Relaxed structures: P63/mmc GaS(0001) on P63/mmc MoS2(0001)

3 cells of GaS(0001) on 4 of MoS2(0001), with [01-10] along [11-20]; the film is strained by +2.5% and +2.5% in the plane and −1.2% along its normal. The learned potential PET-MAD placed the film on the substrate, for up to three pairs of terminations. DFT then relaxed up to 6 Å on each side of the interface, with the rest of the substrate held and the rest of the film rigid, and the same atoms of each slab alone.

The interface (18 Ga, 16 Mo and 50 S atoms), relaxed in r2SCAN+rVV10:
84
Lattice="6.3495 0 0 -3.1748 5.4989 0 0 0 60.48" pbc="T T F"
S 1.586 0.918 7.875
S 4.761 0.918 7.875
S -0.001 3.667 7.875
S 3.174 3.667 7.875
Mo -0.002 1.833 9.43
Mo 3.173 1.833 9.43
Mo -1.59 4.583 9.43
Mo 1.585 4.583 9.43
S 1.585 0.918 10.986
S 4.76 0.918 10.986
S -0.002 3.668 10.986
S 3.173 3.668 10.986
S 0 1.833 14.036
S 3.175 1.833 14.036
S -1.587 4.582 14.036
S 1.587 4.582 14.036
Mo 1.587 0.916 15.591
Mo 4.762 0.916 15.591
Mo 0 3.666 15.591
Mo 3.175 3.666 15.591
S 0 1.833 17.147
S 3.175 1.833 17.147
S -1.587 4.582 17.147
S 1.587 4.582 17.147
S 1.587 0.916 20.237
S 4.762 0.916 20.237
S 0 3.666 20.237
S 3.175 3.666 20.237
Mo 0 1.833 21.792
Mo 3.175 1.833 21.792
Mo -1.587 4.582 21.792
Mo 1.587 4.582 21.792
S 1.587 0.916 23.348
S 4.762 0.916 23.348
S 0 3.666 23.348
S 3.175 3.666 23.348
S 0.004 1.842 26.396
S 3.178 1.833 26.396
S -1.586 4.586 26.398
S 1.593 4.586 26.398
Mo 1.588 0.921 27.951
Mo 4.769 0.921 27.95
Mo 0.003 3.676 27.952
Mo 3.178 3.666 27.953
S 0.004 1.848 29.5
S 3.179 1.827 29.5
S -1.59 4.586 29.51
S 1.597 4.587 29.51
S -0.018 0.926 32.835
S 3.157 2.779 32.834
S -0.013 4.601 32.82
Ga 2.103 0.934 33.854
Ga -1.073 2.771 33.855
Ga 2.096 4.602 33.867
Ga 2.102 0.935 36.295
Ga -1.073 2.768 36.295
Ga 2.099 4.601 36.3
S -0.015 0.935 37.326
S 3.159 2.768 37.326
S -0.015 4.601 37.326
S 2.106 0.934 40.456
S -1.069 2.767 40.456
S 2.106 4.6 40.456
Ga -0.011 0.934 41.494
Ga 3.163 2.767 41.494
Ga -0.011 4.6 41.494
Ga -0.015 0.936 43.934
Ga 3.159 2.769 43.934
Ga -0.015 4.602 43.934
S 2.102 0.937 44.969
S -1.072 2.77 44.969
S 2.102 4.603 44.969
S -0.012 0.935 48.1
S 3.162 2.768 48.1
S -0.012 4.601 48.1
Ga 2.106 0.935 49.135
Ga -1.069 2.768 49.135
Ga 2.106 4.601 49.135
Ga 2.105 0.933 51.583
Ga -1.07 2.766 51.583
Ga 2.105 4.599 51.583
S -0.011 0.934 52.626
S 3.164 2.767 52.626
S -0.011 4.6 52.626

The strained slab of P63/mmc GaS(0001) alone (18 Ga and 18 S atoms), relaxed in r2SCAN+rVV10:
36
Lattice="6.3495 0 0 -3.1748 5.4989 0 0 0 33.6" pbc="T T F"
S -0.016 0.935 6.907
S 3.16 2.768 6.907
S -0.015 4.602 6.907
Ga 2.101 0.936 7.939
Ga -1.073 2.769 7.939
Ga 2.101 4.601 7.939
Ga 2.101 0.936 10.381
Ga -1.073 2.769 10.381
Ga 2.101 4.602 10.381
S -0.016 0.936 11.413
S 3.159 2.769 11.413
S -0.016 4.602 11.413
S 2.105 0.935 14.544
S -1.069 2.768 14.544
S 2.105 4.601 14.544
Ga -0.012 0.935 15.581
Ga 3.163 2.768 15.581
Ga -0.012 4.601 15.581
Ga -0.015 0.938 18.021
Ga 3.159 2.771 18.021
Ga -0.015 4.604 18.021
S 2.102 0.938 19.056
S -1.073 2.771 19.056
S 2.102 4.604 19.056
S -0.012 0.937 22.188
S 3.162 2.77 22.188
S -0.012 4.603 22.188
Ga 2.106 0.936 23.222
Ga -1.069 2.769 23.222
Ga 2.106 4.602 23.222
Ga 2.105 0.934 25.67
Ga -1.07 2.767 25.67
Ga 2.105 4.6 25.67
S -0.011 0.935 26.714
S 3.164 2.768 26.714
S -0.011 4.601 26.714
